Relaxed structures: Fm-3m ZrB12(100) on I41md NbP(001)

2 cells of ZrB12(100) on 5 of NbP(001), with [010] along [2-10]; the film is strained by +0.9% and +0.9% in the plane and −0.3% along its normal. The learned potential PET-MAD placed the film on the substrate, for up to three pairs of terminations. DFT then relaxed up to 6 Å on each side of the interface, with the rest of the substrate held and the rest of the film rigid, and the same atoms of each slab alone.

The interface (72 B, 25 Nb, 25 P and 6 Zr atoms), relaxed in r2SCAN+rVV10:
128
Lattice="3.3343 6.6686 0 -6.6686 3.3343 0 0 0 38.4" pbc="T T F"
P -1.667 1.659 7.221
P -5.001 4.993 7.221
P -1.666 4.993 7.221
P 1.668 4.993 7.221
P -1.666 8.327 7.221
Nb -3.331 3.326 8.103
Nb 0.003 3.326 8.103
Nb -3.331 6.66 8.103
Nb 0.003 6.66 8.103
Nb -3.331 9.994 8.103
P 0.002 1.66 10.04
P -3.333 4.994 10.04
P 0.002 4.994 10.04
P -3.333 8.328 10.04
P 0.002 8.328 10.04
Nb -5 3.328 11.006
Nb -1.666 3.328 11.006
Nb -5 6.662 11.006
Nb -1.666 6.662 11.006
Nb 1.668 6.662 11.006
P 0 0 12.896
P -3.334 3.334 12.896
P 0 3.334 12.896
P -3.334 6.669 12.896
P 0 6.669 12.896
Nb -1.667 1.667 13.839
Nb -5.002 5.002 13.839
Nb -1.667 5.002 13.839
Nb 1.667 5.002 13.839
Nb -1.667 8.336 13.839
P -5.01 3.337 15.746
P -1.661 3.338 15.742
P 1.656 3.33 15.744
P -1.677 6.665 15.735
P 1.678 6.667 15.741
Nb -3.325 1.667 16.67
Nb 0.007 1.668 16.72
Nb -3.358 5.004 16.695
Nb -0.001 5.004 16.694
Nb -3.339 8.334 16.688
P -1.67 1.67 18.604
P -1.719 4.983 18.559
P 1.673 4.955 18.596
P -1.626 8.322 18.56
P -5.028 5.09 18.692
Nb 0.001 6.596 19.433
Nb -3.376 3.332 19.527
Nb -3.266 6.721 19.489
Nb -0.106 3.394 19.639
Nb -3.302 9.946 19.587
B -1.583 2.953 21.41
B -0.075 5.467 21.386
B 1.68 6.291 21.355
B -1.879 6.498 21.392
B -2.571 8.203 21.393
B -0.859 1.266 21.488
B -4.997 3.243 21.494
B -3.266 3.863 21.666
Zr -4.959 5.813 21.723
Zr -0.024 8.038 22.048
B -0.418 4.007 22.356
B -3.952 8.5 22.555
B -2.78 5.237 22.73
B -6.163 4.057 22.763
B -1.099 5.771 22.781
B -2.125 3.58 22.914
B 2.137 6.919 22.862
B -2.233 9.016 22.852
B 0.553 3.489 23.769
B -4.459 7.455 23.822
B -3.882 5.763 23.937
B -5.588 5.132 23.969
B -2.745 2.495 24.106
B -0.599 6.803 24.068
B 1.11 7.418 24.102
B -1.159 8.532 24.074
B 1.054 4.621 25.148
B -0.038 2.474 25.189
B -4.449 4.635 25.232
B -3.37 6.923 25.194
B -1.615 1.895 25.293
B -3.94 3.043 25.269
Zr -1.78 4.703 25.304
B 0.534 6.229 25.268
B -1.758 7.396 25.272
Zr -3.311 9.666 25.267
B -2.801 2.449 26.478
B 0.506 3.552 26.48
B -5.594 5.194 26.485
B -3.903 5.758 26.482
B -0.592 6.861 26.485
B 1.099 7.425 26.482
B -4.468 7.451 26.478
B -1.161 8.553 26.48
B -2.253 3.54 27.678
B -6.14 4.102 27.683
B -0.556 4.083 27.691
B -2.836 5.224 27.69
B -1.139 5.769 27.683
B 2.166 6.891 27.69
B -3.921 8.542 27.678
B -2.224 9.084 27.691
Zr -5.031 6.325 28.703
Zr -0.029 7.992 28.703
B -0.621 1.335 28.952
B -1.108 2.971 28.951
B -4.996 3.524 28.951
B -3.395 4.114 28.951
B 0.005 5.191 28.951
B 1.607 5.781 28.951
B -2.288 6.337 28.952
B -2.775 7.973 28.951
B -2.352 3.342 30.156
B -6.043 4.297 30.151
B -1.042 5.964 30.151
B -4.019 8.343 30.156
B -0.863 4.238 30.362
B -2.53 5.071 30.363
B 2.471 6.738 30.363
B -2.53 9.24 30.362
B -2.99 2.069 31.127
B -5.409 5.575 31.126
B -4.657 7.07 31.127
B -0.407 7.242 31.126
B 0.373 3.619 31.194
B -3.771 5.686 31.189
B 1.23 7.353 31.189
B -1.295 8.62 31.194

The strained slab of Fm-3m ZrB12(100) alone (72 B and 6 Zr atoms), relaxed in r2SCAN+rVV10:
78
Lattice="3.3343 6.6686 0 -6.6686 3.3343 0 0 0 23.04" pbc="T T F"
B -1.27 3.293 6.726
B -3.09 4.203 6.726
B -0.374 5.083 6.726
B -2.194 5.992 6.725
B -0.748 1.7 6.943
B -4.678 3.665 6.942
B 1.213 5.622 6.945
B -2.716 7.585 6.946
Zr -5.066 6.311 7.056
Zr -0.064 7.978 7.053
B -6.123 4.197 7.72
B 2.053 6.919 7.731
B -4.009 8.424 7.722
B -2.182 9.037 7.731
B -2.299 3.51 8.107
B -0.586 4.07 8.112
B -2.878 5.216 8.112
B -1.165 5.777 8.107
B 1.115 7.388 9.14
B -1.246 8.567 9.141
B -2.856 2.395 9.201
B 0.518 3.518 9.212
B -5.657 5.129 9.153
B -3.983 5.769 9.211
B -0.607 6.893 9.2
B -4.475 7.492 9.154
B -1.682 1.834 10.415
B -0.089 2.365 10.418
B -4.008 2.998 10.415
B -4.538 4.591 10.418
Zr -1.733 4.644 10.418
B 1.073 4.697 10.416
B 0.543 6.29 10.416
B -3.372 6.918 10.417
B -1.779 7.448 10.416
Zr -3.399 9.643 10.513
B -2.836 2.439 11.663
B 0.471 3.541 11.665
B -5.628 5.183 11.67
B -3.937 5.747 11.667
B -0.627 6.85 11.67
B -4.503 7.44 11.663
B 1.064 7.415 11.667
B -1.196 8.543 11.665
B -2.288 3.53 12.863
B -6.174 4.091 12.868
B -0.591 4.072 12.876
B -2.87 5.213 12.875
B -1.173 5.758 12.868
B 2.131 6.881 12.875
B -3.955 8.531 12.863
B -2.258 9.074 12.876
Zr -5.065 6.314 13.888
Zr -0.064 7.981 13.888
B -0.656 1.325 14.137
B -1.143 2.96 14.136
B -5.031 3.513 14.136
B -3.429 4.103 14.136
B -0.029 5.18 14.136
B 1.572 5.77 14.136
B -2.323 6.326 14.137
B -2.81 7.962 14.136
B -2.387 3.331 15.341
B -6.078 4.287 15.336
B -1.076 5.954 15.336
B -4.054 8.332 15.341
B -0.898 4.228 15.547
B -2.565 5.06 15.549
B 2.437 6.727 15.549
B -2.565 9.229 15.547
B -3.024 2.058 16.312
B -5.443 5.564 16.311
B -4.691 7.06 16.312
B -0.442 7.231 16.311
B 0.338 3.608 16.379
B -3.806 5.676 16.374
B 1.196 7.343 16.374
B -1.329 8.61 16.379

The interface (72 B, 25 Nb, 25 P and 6 Zr atoms), relaxed in r2SCAN+rVV10:
128
Lattice="3.3343 6.6686 0 -6.6686 3.3343 0 0 0 38.4" pbc="T T F"
P -1.667 1.659 7.402
P -5.001 4.993 7.402
P -1.666 4.993 7.402
P 1.668 4.993 7.402
P -1.666 8.327 7.402
Nb -3.331 3.326 8.284
Nb 0.003 3.326 8.284
Nb -3.331 6.66 8.284
Nb 0.003 6.66 8.284
Nb -3.331 9.994 8.284
P 0.002 1.66 10.221
P -3.333 4.994 10.221
P 0.002 4.994 10.221
P -3.333 8.328 10.221
P 0.002 8.328 10.221
Nb -5 3.328 11.187
Nb -1.666 3.328 11.187
Nb -5 6.662 11.187
Nb -1.666 6.662 11.187
Nb 1.668 6.662 11.187
P 0 0 13.077
P -3.334 3.334 13.077
P 0 3.334 13.077
P -3.334 6.669 13.077
P 0 6.669 13.077
Nb -1.667 1.667 14.02
Nb -5.002 5.002 14.02
Nb -1.667 5.002 14.02
Nb 1.667 5.002 14.02
Nb -1.667 8.336 14.02
P -5.011 3.34 15.931
P -1.673 3.336 15.913
P 1.665 3.335 15.914
P -1.666 6.667 15.913
P 1.673 6.663 15.931
Nb 0.001 1.686 16.871
Nb -3.335 5.015 16.863
Nb -0.004 4.988 16.863
Nb -3.339 8.317 16.871
Nb -0.002 8.336 16.862
P -1.669 5.002 18.741
P -1.725 1.721 18.77
P 1.627 4.903 18.797
P -4.969 5.099 18.795
P -1.617 8.283 18.772
Nb -0.004 0.002 19.473
Nb -3.393 3.399 19.767
Nb 0.055 6.603 19.774
Nb -0.079 3.303 19.862
Nb -3.262 6.698 19.857
B -3.869 8.654 21.247
B 0.507 1.345 21.25
B -2.02 3.616 21.412
B -1.334 6.383 21.41
B -0.785 4.774 21.535
B -2.57 5.226 21.532
B -5.831 3.056 21.602
B 2.471 6.943 21.6
B -2.894 2.511 22.346
B 1.179 2.49 22.295
B -4.536 7.508 22.293
B -0.463 7.49 22.345
B -4.626 2.371 22.613
B 0.397 4.035 22.561
B -3.753 5.964 22.56
B 1.268 7.629 22.612
B -1.639 2.262 23.719
B -0.028 2.757 23.716
B -3.326 7.242 23.714
B -1.715 7.736 23.719
B -3.871 3.397 23.765
B -4.504 4.954 23.754
B 1.145 5.047 23.753
B 0.511 6.605 23.766
Zr -1.68 4.999 23.901
Zr 3.323 6.67 23.964
B 1.067 2.184 24.967
B -2.753 2.821 24.96
B 0.557 3.885 24.991
B -3.914 6.116 24.992
B -0.605 7.179 24.964
B -4.424 7.817 24.963
B 1.087 7.786 24.983
B -1.111 8.883 24.981
B 0.551 1.13 26.17
B -2.241 3.871 26.164
B -0.55 4.439 26.166
B 2.76 5.538 26.164
B -2.808 5.561 26.168
B -1.116 6.131 26.17
B 2.193 7.229 26.168
B -2.218 9.44 26.166
B -0.581 1.701 27.415
B -1.113 3.303 27.416
B -4.977 3.897 27.414
B -3.376 4.429 27.418
B 0.024 5.564 27.414
B 1.626 6.096 27.418
B -2.248 6.702 27.415
B -2.781 8.304 27.416
Zr -3.342 1.674 27.488
Zr 1.659 3.342 27.488
B 0.556 1.136 28.651
B -2.244 3.868 28.663
B -0.542 4.436 28.658
B 2.757 5.535 28.663
B -2.813 5.571 28.657
B -1.111 6.138 28.651
B 2.189 7.238 28.657
B -2.209 9.437 28.658
B 1.082 2.186 29.904
B -2.765 2.827 29.928
B 0.504 3.91 29.918
B 2.236 4.494 29.928
B -3.86 6.091 29.916
B -0.585 7.187 29.904
B 1.142 7.758 29.916
B -1.163 8.912 29.918
Zr -0.008 0.006 30.787
Zr -1.675 5.008 30.787
B -1.604 2.237 31.044
B -3.934 3.408 31.043
B 1.067 5.075 31.043
B -3.271 7.238 31.044
B -0.063 2.748 31.054
B -4.451 4.946 31.055
B 0.551 6.613 31.055
B -1.73 7.75 31.054

The strained slab of Fm-3m ZrB12(100) alone (72 B and 6 Zr atoms), relaxed in r2SCAN+rVV10:
78
Lattice="3.3343 6.6686 0 -6.6686 3.3343 0 0 0 23.04" pbc="T T F"
B 0.358 0.745 6.763
B -2.057 4.25 6.762
B -0.433 4.373 6.762
B -2.933 5.622 6.761
B -1.309 5.746 6.763
B 2.944 5.917 6.762
B 2.068 7.289 6.761
B -2.101 9.374 6.762
B 0.818 3.747 7.569
B -4.184 6.248 7.569
B 0.817 7.916 7.569
B -0.849 8.749 7.569
B 0.996 2.019 7.759
B -2.695 2.974 7.759
B 2.307 4.641 7.759
B -0.671 7.021 7.759
B -1.653 2.224 8.975
B -0.045 2.77 8.975
B -3.919 3.358 8.974
B -4.448 4.971 8.975
B 1.083 5.026 8.974
B 0.553 6.638 8.975
B -3.32 7.225 8.974
B -1.713 7.771 8.975
Zr -1.683 4.998 9.273
Zr 3.319 6.665 9.273
B 0.493 3.911 10.214
B -3.859 6.085 10.215
B 1.143 7.752 10.215
B -1.174 8.912 10.214
B 1.106 2.241 10.27
B -2.804 2.753 10.268
B 2.197 4.42 10.268
B -0.561 7.243 10.27
B 0.547 1.128 11.433
B -2.245 3.869 11.428
B -0.554 4.436 11.43
B 2.757 5.536 11.428
B -2.812 5.559 11.431
B -1.12 6.129 11.433
B 2.189 7.227 11.431
B -2.221 9.438 11.43
B -0.585 1.699 12.679
B -1.117 3.3 12.68
B -4.981 3.895 12.678
B -3.379 4.427 12.681
B 0.02 5.562 12.678
B 1.622 6.095 12.681
B -2.252 6.7 12.679
B -2.784 8.302 12.68
Zr -3.346 1.672 12.752
Zr 1.655 3.34 12.752
B 0.553 1.134 13.915
B -2.248 3.866 13.927
B -0.546 4.434 13.922
B 2.753 5.533 13.927
B -2.816 5.569 13.92
B -1.115 6.136 13.915
B 2.185 7.236 13.92
B -2.213 9.435 13.922
B 1.079 2.184 15.168
B -2.769 2.825 15.191
B 0.5 3.908 15.182
B 2.232 4.492 15.191
B -3.864 6.089 15.18
B -0.589 7.185 15.168
B 1.138 7.756 15.18
B -1.167 8.91 15.182
Zr -1.679 5.006 16.051
Zr 3.323 6.673 16.051
B -1.608 2.235 16.308
B -0.067 2.746 16.318
B -3.938 3.406 16.307
B -4.455 4.944 16.319
B 1.063 5.073 16.307
B 0.547 6.611 16.319
B -3.275 7.236 16.308
B -1.734 7.748 16.318
